Relaxed structures from a DFT study of interstitial C at the coincidence interface of C54 TiSi2(001) with Ta-terminated WC-type TaN(0001)

They can include metastable forms and reference structures, such as a clean host or a free molecule. Learned potentials proposed many of the starting structures, and made any amorphous part.

A slab (CN57Si84Ta76Ti42), relaxed in r2SCAN with the first 59 atoms held:
260
Lattice="11.873 4.1324 0 2.3153 12.3972 0 0 0 34.83" pbc="T T F"
N 11.844 4.145 13.745
N 8.96 4.377 13.738
N 6.085 4.59 13.733
N 10.556 6.762 13.746
N 7.686 6.989 13.722
N 4.837 7.207 13.717
N 1.982 7.398 13.747
N 12.201 9.172 13.735
N 6.466 9.595 13.705
N 3.54 9.807 13.711
N 9.671 14.342 13.713
N 4.454 2.196 13.775
N 1.575 2.393 13.783
N 3.201 4.788 13.755
N 9.325 9.377 13.777
N 10.945 11.767 13.788
N 8.063 11.978 13.762
N 5.159 12.203 13.761
N 12.563 14.166 13.763
Ta 7.452 3.585 15.12
Ta 4.952 8.907 15.101
Ta 4.6 3.892 15.247
Ta 1.677 4.059 15.21
Ta 11.893 5.793 15.221
Ta 8.993 6.063 15.205
Ta 6.201 6.26 15.228
Ta 3.402 6.442 15.21
Ta 10.73 8.451 15.205
Ta 7.803 8.623 15.22
Ta 2.095 9.028 15.248
Ta 12.369 10.837 15.216
Ta 6.556 11.261 15.179
Ta 3.634 11.432 15.209
Ta 11.091 13.462 15.218
Ta 8.157 13.649 15.183
Ta 2.965 1.464 15.34
Ta 9.436 11.041 15.331
Ta 12.641 15.888 15.252
Si 10.111 5.504 17.448
Si 2.297 7.098 17.423
Si 11.968 9.564 17.449
Si 7.32 9.838 17.435
Si 5.025 10.939 17.399
Si 9.688 13.972 17.405
Si 5.088 2.686 17.46
Si 5.08 5.472 17.479
Si 7.348 7.04 17.46
Si 12.4 7.008 17.458
Ti 7.539 4.386 17.619
Ti 4.884 8.118 17.614
Si 2.646 9.87 17.597
Si 12.076 15.005 17.581
Ti 2.792 4.176 17.679
Ti 9.619 8.371 17.657
Ti 11.904 12.332 17.666
Ti 2.766 12.532 17.655
Ti 7.364 12.45 17.655
Si 2.771 1.491 17.88
Si 9.625 11.016 17.877
C 9.543 12.704 5.337
Ta 2.965 1.466 6.514
Ta 7.475 3.702 6.507
Ta 4.588 3.865 6.511
Ta 1.72 4.069 6.517
Ta 11.966 5.819 6.5
Ta 9.087 6.051 6.512
Ta 6.204 6.26 6.505
Ta 3.329 6.466 6.509
Ta 10.707 8.425 6.512
Ta 7.815 8.643 6.508
Ta 4.933 8.86 6.505
Ta 2.064 9.078 6.509
Ta 12.365 10.786 6.512
Ta 9.435 10.993 6.463
Ta 6.501 11.232 6.509
Ta 3.661 11.467 6.513
Ta 11.092 13.45 6.46
Ta 8.132 13.675 6.462
Ta 12.668 15.832 6.509
N 4.448 2.207 7.983
N 1.592 2.407 7.985
N 11.846 4.154 7.981
N 8.97 4.38 7.979
N 6.089 4.594 7.979
N 3.212 4.799 7.987
N 10.588 6.764 7.981
N 7.704 6.986 7.981
N 4.822 7.195 7.976
N 1.949 7.406 7.982
N 12.209 9.147 7.985
N 9.319 9.346 7.979
N 6.43 9.588 7.978
N 3.551 9.804 7.982
N 10.94 11.759 7.955
N 8.049 11.979 7.954
N 5.163 12.195 7.983
N 12.572 14.167 7.977
N 9.669 14.378 7.952
Ta 2.97 1.467 9.415
Ta 7.468 3.64 9.396
Ta 4.588 3.859 9.409
Ta 1.708 4.075 9.413
Ta 11.964 5.819 9.408
Ta 9.085 6.038 9.405
Ta 6.205 6.255 9.401
Ta 3.324 6.467 9.406
Ta 10.702 8.429 9.409
Ta 7.82 8.649 9.403
Ta 4.936 8.864 9.398
Ta 2.057 9.079 9.405
Ta 12.314 10.821 9.405
Ta 9.436 11.039 9.395
Ta 6.555 11.259 9.401
Ta 3.67 11.475 9.407
Ta 11.05 13.429 9.39
Ta 8.168 13.647 9.391
Ta 12.664 15.825 9.406
N 4.823 7.195 10.849
N 6.441 9.594 10.848
N 9.668 14.366 10.845
N 4.468 2.19 10.864
N 1.59 2.407 10.87
N 11.845 4.152 10.861
N 8.968 4.368 10.853
N 6.086 4.583 10.854
N 3.206 4.798 10.862
N 10.583 6.763 10.86
N 7.703 6.981 10.853
N 1.943 7.412 10.859
N 12.2 9.154 10.863
N 9.322 9.378 10.857
N 3.553 9.807 10.851
N 10.932 11.763 10.855
N 8.059 11.981 10.851
N 5.171 12.203 10.864
N 12.549 14.154 10.856
Ta 2.966 1.467 12.336
Ta 7.467 3.638 12.29
Ta 4.584 3.854 12.315
Ta 1.704 4.075 12.319
Ta 11.957 5.819 12.317
Ta 9.082 6.038 12.305
Ta 6.201 6.252 12.297
Ta 3.326 6.464 12.306
Ta 10.699 8.434 12.313
Ta 7.825 8.655 12.301
Ta 4.942 8.866 12.284
Ta 2.058 9.081 12.309
Ta 12.32 10.821 12.313
Ta 9.442 11.04 12.327
Ta 6.558 11.261 12.302
Ta 3.67 11.477 12.306
Ta 11.053 13.424 12.307
Ta 8.169 13.643 12.303
Ta 12.661 15.82 12.312
Ti 3.791 6.249 19.619
Ti 8.612 6.255 19.618
Si 8.685 3.513 19.706
Si 6.182 4.847 19.686
Si 10.971 4.84 19.722
Si 1.403 4.875 19.694
Si 10.999 7.624 19.681
Si 6.228 7.654 19.691
Si 3.726 8.989 19.703
Ti 6.154 10.378 19.697
Si 13.292 11.801 19.724
Ti 8.565 14.522 19.712
Ti 1.461 2.146 19.805
Si 3.917 3.479 19.781
Si 8.488 9.026 19.77
Ti 10.942 10.355 19.8
Si 3.855 11.781 19.791
Si 8.531 11.793 19.829
Si 6.194 13.109 19.831
Si 10.864 13.123 19.804
Ti 13.3 14.519 19.777
Si 3.784 4.878 21.843
Si 8.548 4.878 21.834
Ti 6.201 6.245 21.836
Si 3.844 7.624 21.826
Si 8.61 7.626 21.838
Si 6.13 8.969 21.842
Si 1.449 0.724 21.9
Ti 3.847 2.13 21.917
Si 1.503 3.545 21.905
Si 6.271 3.531 21.863
Ti 1.433 6.249 21.864
Ti 10.969 6.251 21.867
Si 10.897 8.954 21.896
Ti 3.787 10.364 21.875
Ti 8.549 10.371 21.911
Si 6.192 11.744 21.895
Si 10.944 11.777 21.895
Si 13.268 13.121 21.88
Si 8.517 13.153 21.906
Ti 10.917 14.546 21.884
Si 13.32 15.911 21.889
Si 4.964 6.915 23.949
Si 0.313 1.437 24.011
Si 2.6 2.802 24.037
Si 7.37 2.812 24.024
Ti 5.014 4.187 23.988
Ti 9.772 4.196 23.994
Si 2.66 5.561 24.016
Si 7.425 5.572 23.997
Si 9.718 6.933 23.991
Ti 2.626 8.308 23.99
Ti 7.37 8.308 23.98
Ti 12.128 8.311 24.023
Si 5.026 9.699 23.968
Si 9.789 9.696 24.028
Si 2.577 11.071 24.015
Si 7.335 11.066 24.001
Si 12.089 11.054 23.984
Ti 4.988 12.456 24.013
Ti 9.735 12.453 24.019
Si 7.388 13.849 24.004
Si 12.142 13.84 23.978
Si 5.046 2.791 26.124
Si 4.99 5.592 26.104
Si 9.784 5.578 26.123
Si 2.55 6.941 26.14
Si 7.305 6.947 26.131
Si 12.126 6.918 26.145
Ti 4.976 8.303 26.088
Si 2.673 9.698 26.14
Si 7.38 9.724 26.115
Si 12.094 9.732 26.128
Si 4.979 11.027 26.119
Ti 7.376 12.46 26.123
Ti 12.112 12.452 26.103
Si 12.126 15.175 26.11
Si 2.727 1.422 26.164
Ti 2.627 4.18 26.227
Ti 7.406 4.198 26.215
Ti 9.737 8.301 26.192
Si 9.675 11.06 26.164
Ti 2.616 12.457 26.196
Si 9.801 13.831 26.159
Ti 1.509 2.113 28.244
Si 6.001 5.002 28.249
Ti 3.727 6.233 28.247
Ti 8.511 6.246 28.218
Si 8.384 9.007 28.233
Si 3.974 11.738 28.236
Si 4.027 3.38 28.265
Si 8.789 3.367 28.253
Si 10.785 4.946 28.276
Si 1.243 4.998 28.259
Si 11.102 7.553 28.287
Si 6.122 7.67 28.298
Si 3.839 8.933 28.281
Ti 6.182 10.38 28.296
Ti 10.854 10.373 28.287
Si 8.526 11.837 28.304
Si 13.243 11.834 28.308
Si 6.216 13.096 28.323
Si 10.996 13.07 28.317
Ti 8.622 14.543 28.26
Ti 13.377 14.532 28.262

A slab (CN57Si84Ta76Ti42), relaxed in r2SCAN with the first 59 atoms held:
260
Lattice="11.873 4.1324 0 2.3153 12.3972 0 0 0 34.83" pbc="T T F"
N 11.844 4.145 13.745
N 8.96 4.377 13.738
N 6.085 4.59 13.733
N 10.556 6.762 13.746
N 7.686 6.989 13.722
N 4.837 7.207 13.717
N 1.982 7.398 13.747
N 12.201 9.172 13.735
N 6.466 9.595 13.705
N 3.54 9.807 13.711
N 9.671 14.342 13.713
N 4.454 2.196 13.775
N 1.575 2.393 13.783
N 3.201 4.788 13.755
N 9.325 9.377 13.777
N 10.945 11.767 13.788
N 8.063 11.978 13.762
N 5.159 12.203 13.761
N 12.563 14.166 13.763
Ta 7.452 3.585 15.12
Ta 4.952 8.907 15.101
Ta 4.6 3.892 15.247
Ta 1.677 4.059 15.21
Ta 11.893 5.793 15.221
Ta 8.993 6.063 15.205
Ta 6.201 6.26 15.228
Ta 3.402 6.442 15.21
Ta 10.73 8.451 15.205
Ta 7.803 8.623 15.22
Ta 2.095 9.028 15.248
Ta 12.369 10.837 15.216
Ta 6.556 11.261 15.179
Ta 3.634 11.432 15.209
Ta 11.091 13.462 15.218
Ta 8.157 13.649 15.183
Ta 2.965 1.464 15.34
Ta 9.436 11.041 15.331
Ta 12.641 15.888 15.252
Si 10.111 5.504 17.448
Si 2.297 7.098 17.423
Si 11.968 9.564 17.449
Si 7.32 9.838 17.435
Si 5.025 10.939 17.399
Si 9.688 13.972 17.405
Si 5.088 2.686 17.46
Si 5.08 5.472 17.479
Si 7.348 7.04 17.46
Si 12.4 7.008 17.458
Ti 7.539 4.386 17.619
Ti 4.884 8.118 17.614
Si 2.646 9.87 17.597
Si 12.076 15.005 17.581
Ti 2.792 4.176 17.679
Ti 9.619 8.371 17.657
Ti 11.904 12.332 17.666
Ti 2.766 12.532 17.655
Ti 7.364 12.45 17.655
Si 2.771 1.491 17.88
Si 9.625 11.016 17.877
Ta 2.973 1.469 6.51
Ta 7.47 3.642 6.503
Ta 4.588 3.86 6.507
Ta 1.707 4.078 6.51
Ta 11.966 5.819 6.509
Ta 9.086 6.036 6.504
Ta 6.204 6.253 6.501
Ta 3.323 6.47 6.504
Ta 10.701 8.429 6.508
Ta 7.821 8.647 6.503
Ta 4.939 8.864 6.5
Ta 2.058 9.081 6.504
Ta 12.316 10.82 6.508
Ta 9.436 11.039 6.509
Ta 6.555 11.258 6.506
Ta 3.674 11.475 6.505
Ta 11.05 13.43 6.507
Ta 8.169 13.648 6.508
Ta 12.666 15.823 6.506
N 4.471 2.192 7.983
N 1.591 2.411 7.985
N 11.849 4.152 7.981
N 8.969 4.368 7.977
N 6.086 4.585 7.976
N 3.206 4.802 7.981
N 10.585 6.762 7.981
N 7.704 6.979 7.975
N 4.822 7.195 7.974
N 1.941 7.413 7.979
N 12.2 9.153 7.983
N 9.32 9.373 7.981
N 6.439 9.59 7.975
N 3.556 9.807 7.976
N 10.934 11.763 7.983
N 8.055 11.981 7.982
N 5.172 12.2 7.981
N 12.549 14.155 7.979
N 9.668 14.371 7.98
Ta 2.971 1.469 9.411
Ta 7.468 3.642 9.397
Ta 4.586 3.859 9.404
Ta 1.706 4.077 9.408
Ta 11.964 5.819 9.407
Ta 9.084 6.036 9.399
Ta 6.204 6.253 9.395
Ta 3.322 6.469 9.399
Ta 10.7 8.429 9.405
Ta 7.821 8.647 9.398
Ta 4.939 8.864 9.392
Ta 2.058 9.08 9.4
Ta 12.316 10.82 9.406
Ta 9.436 11.039 9.409
Ta 6.554 11.258 9.401
Ta 3.672 11.475 9.401
Ta 11.05 13.429 9.404
Ta 8.168 13.647 9.404
Ta 12.665 15.823 9.402
N 4.823 7.195 10.845
N 6.442 9.592 10.847
N 3.555 9.808 10.849
N 4.466 2.191 10.867
N 1.59 2.409 10.869
N 11.846 4.152 10.86
N 8.968 4.368 10.852
N 6.084 4.584 10.852
N 3.205 4.799 10.859
N 10.582 6.762 10.859
N 7.703 6.98 10.851
N 1.944 7.412 10.858
N 12.2 9.154 10.862
N 9.322 9.376 10.861
N 10.935 11.761 10.864
N 8.057 11.98 10.861
N 5.171 12.204 10.863
N 12.551 14.155 10.859
N 9.668 14.368 10.854
Ta 2.965 1.468 12.334
Ta 7.467 3.639 12.291
Ta 4.583 3.855 12.313
Ta 1.704 4.075 12.317
Ta 11.957 5.819 12.316
Ta 9.082 6.037 12.303
Ta 6.2 6.252 12.294
Ta 3.327 6.464 12.304
Ta 10.699 8.433 12.312
Ta 7.825 8.654 12.299
Ta 4.942 8.866 12.281
Ta 2.059 9.081 12.308
Ta 12.321 10.821 12.314
Ta 9.443 11.039 12.332
Ta 6.557 11.261 12.303
Ta 3.67 11.477 12.304
Ta 11.054 13.424 12.311
Ta 8.168 13.643 12.307
Ta 12.662 15.821 12.311
Ti 3.791 6.25 19.615
Ti 8.612 6.256 19.62
Si 8.684 3.512 19.707
Si 6.183 4.845 19.687
Si 10.971 4.839 19.72
Si 1.406 4.876 19.687
Si 10.997 7.624 19.678
Si 6.229 7.656 19.692
Si 3.729 8.991 19.701
Ti 6.156 10.38 19.7
Si 13.294 11.807 19.719
Ti 8.563 14.52 19.717
Ti 1.458 2.144 19.799
Si 3.914 3.474 19.78
Si 8.491 9.028 19.777
Ti 10.946 10.357 19.8
Si 3.855 11.78 19.788
Si 8.536 11.795 19.835
Si 6.192 13.106 19.833
Si 10.865 13.126 19.807
Ti 13.3 14.52 19.773
Si 3.791 4.877 21.834
Si 8.544 4.878 21.833
Ti 6.202 6.244 21.838
Ti 1.429 6.254 21.848
Si 3.846 7.627 21.817
Si 8.609 7.625 21.844
Si 6.137 8.97 21.849
Si 1.456 0.725 21.893
Ti 3.86 2.124 21.919
Si 1.495 3.546 21.888
Si 6.276 3.53 21.871
Ti 10.967 6.249 21.86
Si 10.897 8.952 21.892
Ti 3.793 10.366 21.872
Ti 8.545 10.376 21.924
Si 6.203 11.745 21.907
Si 10.94 11.78 21.9
Si 13.265 13.123 21.873
Si 8.514 13.153 21.925
Ti 10.917 14.548 21.889
Si 13.321 15.912 21.881
Si 4.971 6.926 23.947
Si 0.304 1.432 24
Si 2.603 2.801 23.991
Si 7.359 2.809 24.039
Ti 5.005 4.184 23.986
Ti 9.771 4.193 23.986
Si 2.663 5.585 23.972
Si 7.424 5.564 24.013
Si 9.711 6.916 23.993
Ti 2.628 8.315 23.977
Ti 7.373 8.313 23.991
Ti 12.135 8.311 24.017
Si 5.034 9.71 23.965
Si 9.793 9.682 24.018
Si 12.094 11.046 23.984
Si 2.577 11.068 23.999
Si 7.34 11.085 24.045
Ti 4.985 12.455 24.013
Ti 9.746 12.455 24.034
Si 12.142 13.843 23.978
Si 7.402 13.853 24.056
Si 2.669 1.459 26.131
Ti 2.627 4.191 26.111
Si 4.986 5.609 26.096
Si 9.787 5.556 26.136
Si 2.558 6.934 26.117
Si 12.106 6.917 26.137
Ti 4.989 8.318 26.086
Si 2.675 9.698 26.118
Si 7.415 9.713 26.138
Si 12.151 9.712 26.144
Si 5.007 11.04 26.114
Si 9.745 11.019 26.148
Ti 12.124 12.454 26.101
Si 12.115 15.184 26.108
Si 4.969 2.841 26.183
Ti 7.384 4.189 26.238
Si 7.284 6.939 26.154
Ti 9.737 8.29 26.18
Ti 2.609 12.445 26.171
Ti 7.394 12.469 26.242
Si 9.817 13.828 26.191
Ti 6.29 2.234 28.24
Si 1.418 4.823 28.249
Ti 8.47 6.129 28.226
Si 3.959 11.685 28.221
Ti 13.402 14.539 28.239
Ti 1.428 2.084 28.268
Si 8.914 3.354 28.332
Si 3.776 3.541 28.327
Si 10.866 4.937 28.278
Si 5.846 5.032 28.316
Ti 3.705 6.283 28.263
Si 11.042 7.559 28.268
Si 6.076 7.692 28.324
Si 8.375 8.94 28.279
Si 3.841 8.96 28.276
Ti 10.968 10.331 28.3
Ti 6.224 10.419 28.27
Si 8.803 11.719 28.28
Si 13.277 11.867 28.28
Si 11.026 13.098 28.339
Si 6.023 13.276 28.264
C 7.366 4.174 28.653

A slab (CN57Si84Ta76Ti42), relaxed in r2SCAN with the first 59 atoms held:
260
Lattice="11.873 4.1324 0 2.3153 12.3972 0 0 0 34.83" pbc="T T F"
N 11.844 4.145 13.745
N 8.96 4.377 13.738
N 6.085 4.59 13.733
N 10.556 6.762 13.746
N 7.686 6.989 13.722
N 4.837 7.207 13.717
N 1.982 7.398 13.747
N 12.201 9.172 13.735
N 6.466 9.595 13.705
N 3.54 9.807 13.711
N 9.671 14.342 13.713
N 4.454 2.196 13.775
N 1.575 2.393 13.783
N 3.201 4.788 13.755
N 9.325 9.377 13.777
N 10.945 11.767 13.788
N 8.063 11.978 13.762
N 5.159 12.203 13.761
N 12.563 14.166 13.763
Ta 7.452 3.585 15.12
Ta 4.952 8.907 15.101
Ta 4.6 3.892 15.247
Ta 1.677 4.059 15.21
Ta 11.893 5.793 15.221
Ta 8.993 6.063 15.205
Ta 6.201 6.26 15.228
Ta 3.402 6.442 15.21
Ta 10.73 8.451 15.205
Ta 7.803 8.623 15.22
Ta 2.095 9.028 15.248
Ta 12.369 10.837 15.216
Ta 6.556 11.261 15.179
Ta 3.634 11.432 15.209
Ta 11.091 13.462 15.218
Ta 8.157 13.649 15.183
Ta 2.965 1.464 15.34
Ta 9.436 11.041 15.331
Ta 12.641 15.888 15.252
Si 10.111 5.504 17.448
Si 2.297 7.098 17.423
Si 11.968 9.564 17.449
Si 7.32 9.838 17.435
Si 5.025 10.939 17.399
Si 9.688 13.972 17.405
Si 5.088 2.686 17.46
Si 5.08 5.472 17.479
Si 7.348 7.04 17.46
Si 12.4 7.008 17.458
Ti 7.539 4.386 17.619
Ti 4.884 8.118 17.614
Si 2.646 9.87 17.597
Si 12.076 15.005 17.581
Ti 2.792 4.176 17.679
Ti 9.619 8.371 17.657
Ti 11.904 12.332 17.666
Ti 2.766 12.532 17.655
Ti 7.364 12.45 17.655
Si 2.771 1.491 17.88
Si 9.625 11.016 17.877
Ta 0.636 1.315 4.903
N 10.735 5.509 5.49
Ta 2.931 1.477 6.55
Ta 7.47 3.634 6.515
Ta 4.555 3.844 6.519
Ta 1.707 3.952 6.543
Ta 9.067 6.017 6.513
Ta 6.177 6.246 6.505
Ta 3.302 6.454 6.5
Ta 10.701 8.339 6.533
Ta 7.831 8.625 6.511
Ta 4.929 8.87 6.497
Ta 2.062 9.121 6.505
Ta 12.315 10.794 6.504
Ta 9.437 11.019 6.509
Ta 6.564 11.252 6.499
Ta 3.662 11.524 6.524
Ta 11.077 13.444 6.504
Ta 8.173 13.65 6.508
Ta 12.787 15.94 6.494
N 4.497 2.196 7.996
N 8.959 4.362 7.983
N 6.083 4.583 7.976
N 3.205 4.799 7.978
C 10.497 6.815 8
N 7.659 6.995 7.979
N 4.81 7.193 7.967
N 1.936 7.406 7.966
N 12.199 9.152 7.987
N 9.318 9.387 7.972
N 6.436 9.595 7.97
N 3.556 9.781 7.978
N 10.94 11.761 7.97
N 8.061 11.978 7.973
N 5.18 12.2 8.009
N 12.559 14.155 7.963
N 9.676 14.37 7.977
N 14.167 16.472 8.048
N 1.681 2.441 8.062
Ta 11.965 5.822 9.311
Ta 2.982 1.472 9.425
Ta 7.469 3.641 9.401
Ta 4.594 3.86 9.412
Ta 1.712 4.077 9.417
Ta 9.072 6.044 9.392
Ta 6.194 6.255 9.397
Ta 3.319 6.467 9.398
Ta 10.692 8.433 9.399
Ta 7.812 8.653 9.4
Ta 4.934 8.864 9.392
Ta 2.057 9.072 9.399
Ta 12.316 10.819 9.403
Ta 9.437 11.043 9.408
Ta 6.554 11.258 9.404
Ta 3.669 11.466 9.41
Ta 11.056 13.428 9.4
Ta 8.174 13.646 9.407
Ta 12.667 15.818 9.401
N 4.819 7.196 10.847
N 6.438 9.594 10.849
N 4.473 2.192 10.876
N 1.59 2.41 10.87
N 11.843 4.151 10.855
N 8.97 4.36 10.865
N 6.086 4.584 10.857
N 3.209 4.801 10.866
N 10.582 6.762 10.855
N 7.695 6.987 10.86
N 1.944 7.411 10.858
N 12.205 9.157 10.878
N 9.315 9.38 10.869
N 3.553 9.803 10.854
N 10.936 11.762 10.864
N 8.058 11.98 10.864
N 5.173 12.201 10.876
N 12.551 14.152 10.861
N 9.671 14.366 10.857
Ta 2.964 1.468 12.335
Ta 7.469 3.639 12.292
Ta 4.584 3.856 12.316
Ta 1.704 4.074 12.316
Ta 11.955 5.82 12.293
Ta 9.083 6.037 12.298
Ta 6.201 6.253 12.295
Ta 3.327 6.464 12.304
Ta 10.699 8.431 12.308
Ta 7.823 8.655 12.299
Ta 4.94 8.866 12.282
Ta 2.058 9.08 12.307
Ta 12.321 10.819 12.313
Ta 9.443 11.039 12.331
Ta 6.556 11.261 12.304
Ta 3.668 11.478 12.302
Ta 11.055 13.423 12.31
Ta 8.169 13.643 12.309
Ta 12.663 15.821 12.307
Ti 3.792 6.25 19.619
Ti 8.613 6.256 19.618
Si 8.686 3.513 19.705
Si 6.183 4.848 19.686
Si 10.971 4.84 19.722
Si 1.404 4.875 19.694
Si 10.999 7.625 19.681
Si 6.228 7.655 19.691
Si 3.727 8.99 19.703
Ti 6.154 10.379 19.697
Si 13.292 11.802 19.724
Ti 8.565 14.522 19.712
Ti 1.461 2.146 19.805
Si 3.918 3.479 19.78
Si 8.488 9.027 19.77
Ti 10.942 10.355 19.8
Si 3.855 11.782 19.791
Si 8.531 11.794 19.829
Si 6.194 13.11 19.831
Si 10.865 13.124 19.804
Ti 13.3 14.52 19.778
Si 3.785 4.879 21.843
Si 8.549 4.878 21.833
Ti 6.202 6.246 21.836
Si 3.844 7.625 21.826
Si 8.611 7.627 21.838
Si 6.131 8.969 21.842
Si 1.45 0.724 21.9
Ti 3.848 2.13 21.917
Si 1.504 3.545 21.906
Si 6.272 3.532 21.863
Ti 1.434 6.25 21.865
Ti 10.97 6.251 21.867
Si 10.898 8.955 21.897
Ti 3.788 10.365 21.876
Ti 8.55 10.371 21.911
Si 6.193 11.745 21.895
Si 10.945 11.778 21.895
Si 13.27 13.122 21.88
Si 8.518 13.153 21.906
Ti 10.918 14.547 21.884
Si 13.321 15.912 21.889
Si 4.965 6.916 23.949
Si 0.314 1.438 24.011
Si 2.601 2.803 24.038
Si 7.371 2.813 24.025
Ti 5.015 4.188 23.988
Ti 9.774 4.197 23.994
Si 2.661 5.562 24.016
Si 7.426 5.573 23.997
Si 9.719 6.934 23.99
Ti 2.627 8.309 23.99
Ti 7.371 8.309 23.98
Ti 12.13 8.312 24.024
Si 5.027 9.7 23.968
Si 9.79 9.697 24.028
Si 2.578 11.072 24.016
Si 7.336 11.067 24.001
Si 12.091 11.055 23.984
Ti 4.99 12.457 24.013
Ti 9.736 12.454 24.019
Si 12.143 13.841 23.978
Si 7.39 13.85 24.004
Si 5.048 2.792 26.124
Si 4.99 5.593 26.104
Si 9.785 5.579 26.122
Si 2.551 6.943 26.14
Si 7.306 6.949 26.131
Si 12.128 6.92 26.145
Ti 4.977 8.303 26.088
Si 2.675 9.698 26.14
Si 7.382 9.725 26.115
Si 12.095 9.734 26.128
Si 4.981 11.028 26.118
Ti 7.378 12.461 26.123
Ti 12.114 12.453 26.103
Si 12.129 15.176 26.11
Si 2.729 1.423 26.165
Ti 2.629 4.181 26.228
Ti 7.407 4.199 26.216
Ti 9.739 8.302 26.192
Si 9.677 11.062 26.164
Ti 2.618 12.458 26.198
Si 9.803 13.831 26.16
Ti 1.51 2.114 28.242
Si 6 5.004 28.249
Ti 3.727 6.235 28.247
Ti 8.511 6.247 28.217
Si 8.386 9.006 28.233
Si 3.979 11.738 28.236
Si 4.03 3.38 28.265
Si 8.792 3.368 28.253
Si 10.785 4.949 28.276
Si 1.243 4.999 28.26
Si 11.103 7.555 28.288
Si 6.123 7.671 28.298
Si 3.842 8.934 28.281
Ti 6.185 10.381 28.296
Ti 10.855 10.374 28.287
Si 8.527 11.84 28.305
Si 13.244 11.835 28.309
Si 6.219 13.098 28.324
Si 10.998 13.071 28.319
Ti 8.625 14.546 28.259
Ti 13.379 14.534 28.262
